Relaxed structures from a DFT study of a Si dangling bond (backed by three N) near the interface of Si3N4 on GaN(1-100)

They can include metastable forms and reference structures, such as a clean host or a free molecule. Learned potentials proposed many of the starting structures, and made any amorphous part.

A reaction's end (Ga80H19N150Si50, net moment 1 μB), relaxed in HSE06:
299
Lattice="12.7344 0 0 0 10.3688 0 -0.7444 -0.0573 24.4299" pbc="T T T"
Ga 4.686 2.423 0.453
Ga 10.941 2.443 0.528
Ga 7.786 2.594 0.453
N 4.562 4.472 0.528
N 1.428 9.613 0.622
Ga 1.468 2.531 0.665
N 10.832 4.462 0.749
N 1.298 4.579 0.692
N 7.696 4.609 0.703
N 10.844 9.696 0.69
Ga 1.282 7.689 0.909
Ga 4.554 7.75 0.929
Ga 10.838 7.729 0.927
N 4.734 9.69 0.856
Ga 7.715 7.713 0.965
N 7.769 9.652 0.981
N 9.339 1.952 1.543
Ga 12.541 10.338 1.52
N 3.097 1.933 1.603
N 12.543 1.924 1.556
N 6.255 1.991 1.58
Ga 2.956 5.137 1.576
Ga 3.032 10.342 1.64
Ga 9.355 0.013 1.736
Ga 6.106 5.128 1.686
Ga 9.283 5.139 1.74
Ga 12.447 5.147 1.69
Ga 6.221 0.054 1.793
N 2.916 7.087 1.755
N 6.104 7.064 1.838
N 12.418 7.105 1.845
N 9.286 7.078 1.877
Ga 12.522 2.543 3.436
Ga 3.024 2.561 3.448
Ga 9.34 2.557 3.445
N 2.971 4.515 3.441
N 12.527 9.721 3.422
Ga 6.182 2.572 3.456
N 6.129 4.511 3.51
N 9.308 4.497 3.548
N 12.494 4.495 3.51
N 2.978 9.701 3.475
Ga 2.939 7.736 3.57
Ga 6.13 7.751 3.62
Ga 9.314 7.752 3.647
Ga 12.48 7.761 3.618
N 6.167 9.715 3.587
N 9.357 9.716 3.553
N 1.4 1.933 4.369
N 4.593 1.932 4.411
N 7.762 1.934 4.411
N 10.937 1.928 4.392
Ga 1.372 5.141 4.404
Ga 4.536 5.155 4.431
Ga 1.377 10.348 4.381
Ga 4.553 10.35 4.443
Ga 10.963 10.348 4.424
Ga 10.912 5.142 4.461
Ga 7.718 5.154 4.462
N 1.354 7.1 4.481
N 4.525 7.109 4.495
N 7.714 7.105 4.527
N 10.905 7.099 4.532
Ga 7.763 10.354 4.471
Ga 1.387 2.558 6.236
N 1.375 9.702 6.228
Ga 4.574 2.57 6.262
Ga 7.751 2.566 6.27
Ga 10.936 2.553 6.258
N 1.381 4.512 6.254
N 4.553 4.521 6.272
N 7.724 4.514 6.292
N 10.913 4.503 6.295
Ga 1.364 7.741 6.303
Ga 7.722 7.748 6.343
Ga 10.908 7.738 6.344
Ga 4.541 7.752 6.32
N 4.545 9.708 6.27
N 7.753 9.703 6.285
N 10.952 9.698 6.263
Ga 6.149 -0.016 7.166
N -0.197 1.917 7.187
N 2.974 1.933 7.185
N 6.158 1.94 7.209
N 9.347 1.922 7.194
Ga -0.214 5.133 7.196
Ga 9.314 5.139 7.226
Ga 2.965 5.153 7.205
Ga 6.138 5.158 7.223
N 2.95 7.107 7.223
N 6.127 7.113 7.245
N 9.308 7.094 7.246
N 12.511 7.09 7.22
Ga -0.194 10.331 7.188
Ga 2.951 10.346 7.177
Ga 9.354 10.336 7.174
Ga -0.191 2.531 9.049
Ga 9.346 2.549 9.05
Ga 2.982 2.58 9.034
N -0.21 4.484 9.032
Ga -0.242 7.721 9.044
Ga 2.952 7.752 9.047
N -0.182 9.679 9.024
N 2.96 9.709 9.009
N 6.151 9.722 8.976
N 9.345 9.678 8.984
Ga 6.163 2.589 9.066
N 2.983 4.529 9.051
N 6.145 4.533 9.061
N 9.294 4.498 9.065
Ga 9.286 7.722 9.079
Ga 6.132 7.766 9.077
Ga 4.566 0.028 9.871
Ga 7.756 -0.022 9.873
Ga 10.912 5.091 9.95
N 10.892 7.045 9.94
N 1.352 7.09 9.948
Ga 10.935 10.285 9.91
N 1.418 1.905 9.992
N 7.762 1.942 9.996
N 10.949 1.873 9.969
N 4.554 1.988 10.007
Ga 1.378 5.129 9.962
Ga 4.576 5.171 10.015
Ga 7.709 5.151 10.044
N 4.533 7.124 9.984
N 7.694 7.103 10.039
Ga 1.397 10.318 9.992
N 7.758 9.68 11.639
N 4.613 9.774 11.642
N 10.947 9.582 11.69
Ga 1.458 2.519 11.837
Ga 10.974 2.454 11.827
N 10.901 4.396 11.754
N 1.405 4.464 11.785
Ga 10.832 7.639 11.764
Ga 1.296 7.73 11.754
Ga 4.485 7.818 11.786
Ga 7.797 2.591 11.859
Ga 4.566 2.665 11.872
N 7.658 4.543 11.907
N 4.609 4.613 11.881
Ga 7.651 7.758 11.897
N 1.432 9.688 11.854
Ga 6.224 0.039 12.545
N 6.173 1.961 12.647
N -0.302 6.956 12.634
Ga 9.359 10.142 12.62
Ga -0.236 4.957 12.71
N 2.854 7.094 12.705
Ga -0.229 10.242 12.749
N 9.382 1.733 12.789
N -0.097 1.849 12.753
Ga 9.332 4.955 12.789
Ga 2.944 5.16 12.763
N 9.269 6.938 12.765
Ga 3.136 10.327 12.766
N 6 7.365 12.937
N 3.034 1.923 12.979
Ga 6.119 5.296 13.043
H 6.165 2.138 13.651
N 3.842 9.157 14.136
H 11.967 9.873 14.14
Si 2.671 7.973 14.229
N 8.962 9.193 14.203
Si -0.299 7.416 14.3
N 9.303 3.879 14.372
N -0.308 4.044 14.353
N 3.172 4.341 14.413
Si 9.275 7.537 14.442
Si 5.453 8.546 14.357
N 6.37 9.961 14.371
Si 9.582 2.189 14.509
Si -0.105 2.383 14.459
Si 2.91 2.659 14.648
N 1.058 8.444 14.611
N 6.015 4.995 14.993
N 10.879 7.504 14.96
N 11.167 1.774 15.12
Si 7.877 10.035 15.183
N 1.401 2.144 15.394
N 0.283 6.289 15.43
H 11.174 0.857 15.546
Si 4.474 4.417 15.527
N 8.418 6.316 15.487
N 8.583 1.224 15.623
N 2.871 7.146 15.694
N 4.267 2.65 15.807
N 5.567 7.57 15.759
Si 9.179 4.681 15.856
Si -0.362 4.823 15.854
H 10.936 7.265 15.942
Si 6.756 6.303 16.032
Si 1.27 7.452 16.097
H 7.324 3.522 16.455
N 10.776 4.856 16.517
N 7.692 9.036 16.541
Si 4.187 7.103 16.699
H 6.718 8.786 16.674
N 2.219 0.107 16.897
N 8.25 3.556 16.877
N 4.257 5.362 16.991
Si 1.616 1.755 17.137
H 1.584 4.857 17.114
N 0.645 4.492 17.233
Si 8.643 1.878 17.289
Si 4.418 2.234 17.471
N 0.778 8.038 17.566
H 9.898 9.77 17.597
N 6.606 6.251 17.889
Si 8.519 9.461 17.948
Si 1.023 9.734 17.857
N 12.026 9.962 17.926
N 4.773 0.595 18.03
N 2.846 2.508 18.142
Si 10.865 5.342 18.128
N 3.819 8.083 18.087
Si 3.416 9.841 18.101
N 5.621 3.281 18.235
Si 5.374 5.081 18.249
N 7.726 0.662 18.295
N 0.235 1.994 18.268
N 10.087 2.114 18.273
N 10.897 7.04 18.312
Si 12.059 8.236 18.46
Si 11.49 1.058 18.702
Si 0.375 3.691 18.725
Si 6.201 0.269 19.022
N 9.335 5.131 18.974
N 8.445 8.071 18.962
N 11.572 4.205 19.234
N 2.079 9.857 19.237
H 0.835 6.214 19.254
Si 6.843 7.501 19.273
Si 9.956 3.517 19.405
Si 9.527 6.84 19.39
Si 3.401 6.97 19.422
N 6.022 8.997 19.389
N 4.786 5.846 19.712
H 0.288 6.328 19.747
Si 5.798 2.761 19.902
Si 2.766 2.861 19.865
N 1.591 4.142 19.912
H 7.5 4.355 19.899
N -0.174 8.438 20.068
H 5.322 8.924 20.121
N 11.037 0.487 20.36
N 6.022 1.168 20.507
N 4.319 3.256 20.504
Si 1.465 8.949 20.52
N 6.949 3.842 20.59
N 2.801 7.842 20.811
N 9.444 2.84 20.931
N 2.118 1.799 21.014
H 12.075 3.348 20.951
N 9.962 6.888 21.01
N 6.873 7.231 21.005
Si 4.795 4.785 21.115
H 10.654 6.168 21.228
Si 11.86 9.546 21.171
H 6.969 6.273 21.299
H 2.768 1.132 21.402
Si 1.765 4.976 21.451
Si 10.612 1.724 21.56
N -0.64 2.543 21.566
N 0.683 9.791 21.82
Si 8.019 3.237 21.881
N 3.363 5.216 21.872
Si 0.957 2.32 22.154
Si 5.885 1.01 22.299
N 1.166 6.381 22.354
Si 9.773 7.834 22.385
Si 6.931 8.268 22.444
H 11.568 3.913 22.467
Si 2.611 7.449 22.503
N 10.961 9.073 22.523
N 1.222 3.919 22.653
N 5.583 4.847 22.691
N 8.505 9.036 22.651
N 5.738 9.59 22.674
N 7.114 2.107 22.908
N 8.448 4.604 22.86
N 11.455 4.855 22.862
N 2.683 9.183 23.105
N 10.127 1.329 23.196
N 4.429 1.255 23.305
Si 0.337 5.191 23.42
Si 4.075 5.296 23.43
Si 9.822 10.028 23.386
Si 1.213 10.084 23.392
Si 6.996 5.334 23.528
Si 4.182 9.922 23.533
N 1.023 1.393 23.569
Si 9.954 5.162 23.579
N 6.891 7.03 23.649
N 9.889 6.825 23.73
N 3.738 6.926 23.678
H 0.022 6.825 24.075
H 6.966 9.849 24.426

A reaction's end (Ga80H19N150Si50, net moment 1 μB), relaxed in HSE06:
299
Lattice="12.7344 0 0 0 10.3688 0 -0.7444 -0.0573 24.4299" pbc="T T T"
Ga 4.692 2.448 0.47
Ga 7.79 2.596 0.453
N 4.537 4.508 0.516
Ga 10.95 2.435 0.556
N 1.442 9.64 0.592
Ga 1.47 2.522 0.727
N 1.3 4.543 0.732
N 10.823 4.452 0.744
N 7.673 4.615 0.665
Ga 1.46 7.673 0.734
N 10.853 9.666 0.674
Ga 10.867 7.701 0.937
N 4.771 9.704 0.874
Ga 7.746 7.71 0.96
Ga 4.624 7.76 0.98
N 7.789 9.65 0.974
N 9.344 1.943 1.536
Ga 12.569 10.323 1.537
N 3.114 1.934 1.614
N 12.542 1.905 1.568
N 6.266 2.002 1.58
Ga 2.967 5.151 1.613
Ga 6.106 5.131 1.69
Ga 9.267 5.125 1.735
Ga 12.449 5.125 1.698
N 12.55 7.095 1.673
Ga 3.062 10.343 1.661
Ga 9.366 0.008 1.752
Ga 6.25 0.064 1.819
N 2.989 7.096 1.782
N 6.164 7.062 1.858
N 9.318 7.065 1.869
N 12.545 9.693 3.404
Ga 9.349 2.545 3.457
Ga 12.531 2.532 3.456
Ga 3.037 2.554 3.47
Ga 6.194 2.57 3.47
N 2.986 4.507 3.455
N 6.138 4.508 3.508
N 9.31 4.486 3.538
N 12.502 4.489 3.508
Ga 12.545 7.731 3.526
N 2.998 9.696 3.483
Ga 2.971 7.733 3.586
Ga 6.162 7.747 3.645
Ga 9.338 7.74 3.649
N 6.189 9.71 3.598
N 9.373 9.703 3.551
N 1.41 1.921 4.375
N 4.608 1.926 4.421
N 7.774 1.925 4.418
N 10.947 1.911 4.394
Ga 1.386 5.129 4.416
Ga 4.551 5.15 4.447
Ga 1.391 10.335 4.387
Ga 10.985 10.327 4.424
Ga 7.728 5.143 4.471
Ga 10.92 5.132 4.457
N 1.375 7.086 4.465
N 4.556 7.102 4.509
N 7.747 7.094 4.536
N 10.96 7.09 4.475
Ga 4.572 10.344 4.459
Ga 7.782 10.347 4.487
Ga 1.396 2.545 6.247
N 1.385 9.688 6.23
Ga 10.944 2.54 6.265
Ga 4.583 2.56 6.276
Ga 7.759 2.555 6.281
N 1.389 4.499 6.261
N 4.563 4.511 6.283
N 7.731 4.503 6.298
N 10.92 4.493 6.29
Ga 1.373 7.728 6.296
Ga 4.557 7.743 6.334
Ga 10.936 7.722 6.314
N 4.558 9.698 6.281
N 7.765 9.692 6.295
N 10.964 9.682 6.259
Ga 7.74 7.737 6.353
N -0.19 1.904 7.194
N 2.983 1.921 7.194
N 6.167 1.929 7.22
N 9.356 1.909 7.201
Ga -0.208 5.12 7.198
Ga 2.973 5.142 7.213
Ga 6.147 5.148 7.234
Ga 9.323 5.129 7.228
N -0.212 7.076 7.216
N 2.959 7.097 7.225
N 9.336 7.083 7.236
Ga -0.184 10.318 7.191
Ga 2.959 10.334 7.184
Ga 6.16 10.343 7.178
Ga 9.369 10.322 7.179
N 6.144 7.102 7.256
Ga 2.986 2.569 9.041
N -0.209 4.472 9.038
Ga -0.238 7.709 9.042
N -0.179 9.665 9.03
N 2.963 9.697 9.019
N 6.155 9.711 8.989
N 9.349 9.665 8.991
Ga -0.188 2.519 9.054
Ga 9.349 2.538 9.055
Ga 6.167 2.578 9.075
N 2.988 4.519 9.062
N 6.147 4.522 9.075
N 9.294 4.487 9.069
Ga 2.955 7.741 9.051
Ga 9.296 7.71 9.074
Ga 6.137 7.756 9.087
Ga 4.568 0.018 9.879
Ga 10.912 5.08 9.95
N 10.896 7.033 9.947
Ga 7.76 10.337 9.88
Ga 10.939 10.274 9.912
N 1.422 1.893 10
N 7.766 1.932 10.007
N 10.951 1.861 9.977
N 4.558 1.978 10.02
Ga 1.38 5.118 9.964
Ga 4.577 5.163 10.025
N 1.354 7.079 9.956
N 4.536 7.115 9.998
N 7.702 7.094 10.047
Ga 1.399 10.307 9.996
Ga 7.711 5.143 10.05
N 10.941 9.572 11.697
N 7.754 9.671 11.651
N 4.609 9.765 11.655
Ga 10.97 2.444 11.827
Ga 1.458 2.512 11.837
N 10.893 4.388 11.759
N 1.403 4.457 11.792
Ga 10.827 7.629 11.766
Ga 1.294 7.721 11.758
Ga 4.479 7.809 11.797
Ga 7.793 2.583 11.863
Ga 4.566 2.66 11.877
N 7.649 4.538 11.92
N 4.604 4.609 11.901
Ga 7.645 7.748 11.903
N 1.431 9.678 11.864
Ga 6.22 0.032 12.552
N -0.308 6.95 12.646
Ga 9.354 10.133 12.625
N 6.171 1.954 12.658
Ga -0.241 4.949 12.701
N 2.845 7.092 12.73
Ga -0.234 10.231 12.745
N 9.378 1.724 12.798
N -0.099 1.835 12.752
Ga 9.325 4.947 12.789
Ga 2.935 5.156 12.772
N 9.261 6.929 12.781
Ga 3.131 10.322 12.77
N 3.034 1.919 12.99
N 5.991 7.362 12.962
Ga 6.11 5.293 13.055
H 6.164 2.132 13.661
H 11.97 9.864 14.143
Si 2.658 7.978 14.249
N 3.829 9.162 14.158
N 8.959 9.19 14.219
N -0.318 4.025 14.342
Si -0.313 7.409 14.309
N 9.282 3.872 14.379
N 3.147 4.342 14.433
Si 5.438 8.544 14.373
N 6.36 9.957 14.383
Si 9.574 2.184 14.508
Si -0.112 2.364 14.45
Si 9.263 7.532 14.452
Si 2.907 2.653 14.647
N 1.04 8.435 14.639
N 5.99 5.004 15.021
N 10.865 7.492 14.976
N 11.16 1.766 15.126
Si 7.867 10.031 15.187
N 1.399 2.11 15.387
N 0.267 6.276 15.439
H 11.162 0.831 15.511
Si 4.447 4.427 15.547
N 8.395 6.315 15.515
N 8.572 1.222 15.629
N 2.861 7.163 15.726
N 4.261 2.656 15.818
Si -0.388 4.806 15.831
N 5.548 7.583 15.797
Si 9.149 4.674 15.858
H 10.924 7.245 15.954
Si 6.728 6.303 16.053
Si 1.253 7.434 16.11
H 7.293 3.524 16.479
N 10.754 4.839 16.508
N 7.678 9.043 16.554
Si 4.167 7.117 16.74
H 6.704 8.785 16.676
N 2.197 0.044 16.915
N 8.224 3.552 16.892
N 4.217 5.372 17.015
Si 1.603 1.69 17.108
H 1.56 4.799 17.08
N 0.618 4.443 17.195
Si 8.62 1.874 17.285
Si 4.408 2.223 17.471
N 0.78 7.982 17.606
H 9.88 9.779 17.614
N 6.559 6.258 17.935
Si 1.014 9.681 17.89
N 4.765 0.582 18.024
Si 8.499 9.469 17.958
N 12.012 9.896 17.959
N 2.829 2.423 18.133
Si 10.856 5.308 18.118
Si 3.404 9.833 18.128
N 0.2 1.924 18.223
N 3.791 8.085 18.151
N 7.712 0.672 18.31
N 10.071 2.088 18.272
N 5.558 3.301 18.275
Si 5.309 5.1 18.288
N 10.896 7 18.327
Si 12.063 8.177 18.484
Si 11.457 1.014 18.669
Si 0.337 3.613 18.654
Si 6.182 0.297 19.032
N 9.328 5.104 18.97
H 2.23 6.203 18.989
N 8.44 8.062 18.961
N 11.567 4.169 19.213
Si 6.831 7.519 19.271
N 2.061 9.839 19.278
Si 9.947 3.492 19.4
Si 9.504 6.809 19.368
N 6.034 9.027 19.414
Si 3.328 7.025 19.505
N 4.678 5.88 19.74
Si 2.746 2.775 19.847
N 1.553 3.994 19.814
Si 5.754 2.814 19.947
H 7.508 4.34 19.873
N -0.169 8.375 20.102
H 5.356 8.953 20.165
N 10.995 0.452 20.363
N 5.953 1.201 20.51
N 4.249 3.305 20.54
N 6.98 3.82 20.573
Si 1.454 8.96 20.585
N 9.461 2.833 20.939
H 12.042 3.34 20.923
H 0.705 6.082 20.988
N 9.952 6.875 20.989
N 6.859 7.236 20.998
N 2.677 7.811 20.956
N 2.142 1.78 21.084
Si 4.58 4.863 21.136
Si 11.857 9.547 21.11
Si 1.611 4.959 21.219
H 10.675 6.186 21.207
H 6.752 6.28 21.294
N -0.637 2.535 21.538
H 2.869 1.3 21.605
Si 10.616 1.716 21.563
Si 8.021 3.242 21.862
N 3.147 5.36 21.902
N 0.617 9.785 21.874
Si 0.953 2.39 22.156
Si 5.883 1.038 22.298
Si 9.661 7.756 22.37
Si 6.898 8.28 22.428
H 11.591 3.98 22.456
N 10.973 8.977 22.542
N 1.181 4.033 22.579
N 5.482 4.905 22.643
N 8.52 9.048 22.579
Si 2.558 7.544 22.714
N 5.75 9.619 22.679
N 8.428 4.617 22.84
N 7.125 2.116 22.895
N 11.474 4.898 22.894
H 11.722 8.583 23.107
N 2.692 9.295 23.129
N 10.15 1.277 23.179
N 4.441 1.289 23.31
Si 4.001 5.37 23.441
N 1.041 6.795 23.429
Si 9.774 10.015 23.418
Si 1.232 10.179 23.408
Si 0.36 5.167 23.52
Si 6.946 5.337 23.488
N 1.028 1.482 23.574
Si 9.938 5.147 23.583
N 6.916 7.043 23.626
Si 4.209 9.961 23.565
N 9.874 6.819 23.725
N 3.865 7.03 23.68
H 6.961 9.867 24.427

A reaction's end (Ga80H17N150Si50, net moment 1 μB), relaxed in HSE06:
297
Lattice="12.7344 0 0 0 10.3688 0 -0.7444 -0.0573 24.4299" pbc="T T T"
Ga 4.687 2.424 0.453
Ga 10.942 2.441 0.526
Ga 7.788 2.594 0.453
N 4.562 4.473 0.528
N 1.429 9.616 0.615
Ga 1.469 2.532 0.659
N 10.832 4.46 0.749
N 1.299 4.58 0.689
N 7.696 4.609 0.702
N 10.846 9.693 0.692
Ga 1.281 7.692 0.908
Ga 10.838 7.728 0.93
Ga 4.557 7.752 0.933
N 4.737 9.692 0.857
Ga 7.716 7.713 0.965
N 7.77 9.652 0.981
N 9.34 1.951 1.543
Ga 12.542 10.338 1.519
N 3.097 1.934 1.599
N 12.545 1.924 1.554
N 6.256 1.992 1.58
Ga 2.956 5.138 1.575
Ga 3.033 10.343 1.638
Ga 9.356 0.012 1.736
Ga 6.107 5.129 1.686
Ga 9.283 5.139 1.74
Ga 12.448 5.147 1.688
Ga 6.223 0.055 1.795
N 2.915 7.089 1.753
N 6.106 7.065 1.84
N 12.419 7.105 1.845
N 9.286 7.077 1.879
Ga 12.523 2.543 3.434
Ga 3.024 2.562 3.446
Ga 9.341 2.557 3.444
N 2.972 4.517 3.44
N 12.528 9.721 3.421
Ga 6.183 2.573 3.456
N 6.13 4.512 3.511
N 9.308 4.498 3.548
N 12.494 4.495 3.509
N 2.978 9.702 3.473
Ga 2.939 7.737 3.57
Ga 6.131 7.752 3.622
Ga 9.314 7.753 3.648
Ga 12.48 7.761 3.618
N 6.168 9.716 3.588
N 9.357 9.717 3.553
N 1.401 1.934 4.368
N 4.593 1.933 4.41
N 7.763 1.934 4.412
N 10.938 1.929 4.391
Ga 1.373 5.141 4.404
Ga 4.537 5.156 4.431
Ga 1.378 10.349 4.381
Ga 10.964 10.348 4.423
Ga 4.553 10.351 4.442
Ga 10.913 5.143 4.46
Ga 7.718 5.155 4.463
N 1.354 7.101 4.481
N 4.524 7.11 4.495
N 7.714 7.106 4.529
N 10.905 7.099 4.533
Ga 7.764 10.355 4.472
Ga 1.387 2.56 6.235
N 1.376 9.703 6.228
Ga 4.573 2.571 6.262
Ga 7.751 2.567 6.27
Ga 10.936 2.554 6.258
N 1.381 4.513 6.254
N 4.553 4.523 6.272
N 7.724 4.515 6.293
N 10.914 4.504 6.295
Ga 1.364 7.742 6.304
Ga 7.722 7.749 6.344
Ga 10.908 7.739 6.344
Ga 4.541 7.753 6.32
N 4.545 9.71 6.27
N 7.753 9.704 6.286
N 10.953 9.699 6.263
Ga 6.149 -0.014 7.166
N -0.196 1.919 7.187
N 2.974 1.935 7.185
N 6.157 1.941 7.209
N 9.347 1.923 7.194
Ga -0.214 5.135 7.196
Ga 9.314 5.141 7.226
Ga 2.965 5.154 7.205
Ga 6.138 5.159 7.223
N 2.95 7.109 7.223
N 6.127 7.114 7.246
N 9.308 7.095 7.247
N 12.511 7.091 7.22
Ga -0.193 10.332 7.189
Ga 2.951 10.347 7.178
Ga 9.355 10.337 7.174
Ga -0.191 2.533 9.049
Ga 2.981 2.582 9.034
N -0.21 4.485 9.033
Ga -0.242 7.723 9.045
Ga 2.952 7.754 9.048
N -0.182 9.68 9.025
N 2.959 9.711 9.01
N 6.15 9.724 8.977
N 9.344 9.679 8.984
Ga 6.162 2.591 9.066
Ga 9.346 2.551 9.05
N 2.983 4.531 9.052
N 6.145 4.534 9.062
N 9.294 4.499 9.065
Ga 9.286 7.724 9.079
Ga 6.131 7.767 9.078
Ga 4.566 0.03 9.872
Ga 7.755 -0.02 9.873
N 10.892 7.046 9.941
N 1.351 7.092 9.949
Ga 10.935 10.288 9.91
N 1.418 1.907 9.993
N 7.761 1.944 9.996
N 10.949 1.875 9.97
N 4.554 1.99 10.008
Ga 1.378 5.131 9.963
Ga 10.911 5.092 9.95
Ga 4.575 5.173 10.016
Ga 7.709 5.153 10.044
N 4.533 7.126 9.985
N 7.693 7.105 10.04
Ga 1.397 10.32 9.992
N 7.757 9.682 11.639
N 4.613 9.776 11.644
N 10.946 9.585 11.689
Ga 1.458 2.522 11.838
Ga 10.974 2.456 11.828
N 10.901 4.399 11.755
N 1.405 4.466 11.786
Ga 10.832 7.642 11.765
Ga 1.296 7.732 11.755
Ga 4.484 7.82 11.787
Ga 7.797 2.592 11.86
Ga 4.565 2.668 11.874
N 7.657 4.545 11.907
N 4.608 4.615 11.882
Ga 7.651 7.76 11.898
N 1.432 9.69 11.855
Ga 6.224 0.041 12.547
N 6.173 1.963 12.648
N -0.302 6.961 12.637
Ga 9.358 10.144 12.62
Ga -0.236 4.96 12.71
N 2.853 7.097 12.707
Ga -0.23 10.245 12.747
N 9.381 1.735 12.789
N -0.097 1.85 12.753
Ga 9.331 4.956 12.79
Ga 2.943 5.163 12.765
N 9.269 6.939 12.766
Ga 3.136 10.33 12.767
N 6 7.368 12.938
N 3.032 1.925 12.98
Ga 6.118 5.298 13.044
H 6.164 2.14 13.652
N 3.842 9.16 14.139
H 11.968 9.87 14.138
Si 2.671 7.976 14.232
N 8.96 9.195 14.203
Si -0.299 7.423 14.303
N 9.3 3.88 14.372
N -0.311 4.044 14.352
N 3.17 4.343 14.415
Si 9.275 7.539 14.443
Si 5.453 8.549 14.358
N 6.37 9.964 14.373
Si 9.581 2.19 14.509
Si -0.105 2.383 14.459
N 1.059 8.447 14.62
Si 2.909 2.661 14.65
N 6.014 4.997 14.993
N 10.878 7.51 14.964
N 11.167 1.775 15.119
Si 7.877 10.037 15.185
N 1.399 2.145 15.396
N 0.281 6.291 15.428
H 11.172 0.856 15.542
Si 4.474 4.419 15.528
N 8.418 6.317 15.488
N 8.585 1.225 15.626
N 2.874 7.143 15.693
N 4.268 2.651 15.807
N 5.568 7.573 15.76
Si 9.176 4.68 15.856
Si -0.367 4.826 15.85
H 10.935 7.273 15.946
Si 6.755 6.305 16.032
Si 1.273 7.445 16.1
H 7.324 3.518 16.467
N 10.772 4.855 16.515
N 7.695 9.038 16.543
Si 4.189 7.106 16.7
H 6.721 8.786 16.677
N 2.219 0.109 16.907
N 8.253 3.554 16.882
N 4.259 5.364 16.992
Si 1.613 1.757 17.141
H 1.567 4.888 17.13
N 0.634 4.505 17.232
Si 8.65 1.877 17.294
Si 4.415 2.239 17.472
N 0.795 8.017 17.581
H 9.903 9.773 17.598
N 6.608 6.253 17.889
Si 1.032 9.72 17.866
N 12.04 9.946 17.95
N 4.773 0.601 18.034
Si 8.524 9.462 17.95
N 2.841 2.525 18.137
Si 10.861 5.34 18.126
N 3.823 8.085 18.087
Si 3.421 9.842 18.107
N 5.62 3.285 18.235
Si 5.375 5.084 18.25
N 7.731 0.663 18.298
N 0.234 2.002 18.272
N 10.096 2.11 18.28
N 10.903 7.033 18.314
Si 12.079 8.211 18.477
Si 11.499 1.049 18.711
Si 0.369 3.706 18.722
Si 6.203 0.274 19.023
N 9.333 5.129 18.976
N 8.45 8.07 18.961
N 11.572 4.216 19.241
N 2.085 9.849 19.245
Si 6.846 7.504 19.272
Si 9.958 3.516 19.409
Si 9.53 6.838 19.392
Si 3.397 6.968 19.421
N 6.027 9.001 19.388
N 4.785 5.85 19.712
Si 5.793 2.766 19.903
Si 2.756 2.905 19.852
N 1.583 4.208 19.891
H 7.5 4.354 19.899
N -0.15 8.37 20.085
H 5.324 8.925 20.118
N 11.048 0.463 20.365
N 6.017 1.173 20.508
N 4.312 3.268 20.499
Si 1.478 8.928 20.523
N 6.95 3.84 20.59
N 2.823 7.841 20.82
N 9.443 2.829 20.93
N 2.095 1.834 20.986
H 12.057 3.358 20.954
N 9.968 6.888 21.011
N 6.877 7.233 21.003
Si 4.79 4.793 21.116
H 10.677 6.183 21.222
Si 11.87 9.511 21.17
H 2.741 1.147 21.345
H 6.965 6.273 21.296
Si 1.758 5.002 21.45
Si 10.614 1.711 21.557
N -0.648 2.545 21.558
N 0.691 9.783 21.812
Si 8.02 3.234 21.879
N 3.359 5.22 21.876
Si 0.948 2.333 22.145
Si 5.886 1.012 22.299
N 1.168 6.399 22.362
Si 9.773 7.829 22.388
Si 6.934 8.269 22.444
H 11.565 3.918 22.469
Si 2.621 7.455 22.51
N 10.97 9.06 22.529
N 1.21 3.933 22.639
N 8.509 9.034 22.649
N 5.582 4.849 22.69
N 5.742 9.592 22.675
N 7.115 2.106 22.909
N 8.448 4.602 22.858
N 11.452 4.86 22.863
N 2.688 9.187 23.107
N 10.132 1.321 23.195
N 4.431 1.258 23.306
Si 0.333 5.202 23.42
Si 4.075 5.297 23.432
Si 9.829 10.021 23.386
Si 1.217 10.088 23.384
Si 6.996 5.334 23.526
Si 4.186 9.926 23.534
N 1.024 1.399 23.556
Si 9.951 5.161 23.58
N 6.892 7.031 23.648
N 9.882 6.823 23.734
N 3.746 6.929 23.683
H 0.008 6.821 24.081
H 6.966 9.849 24.427
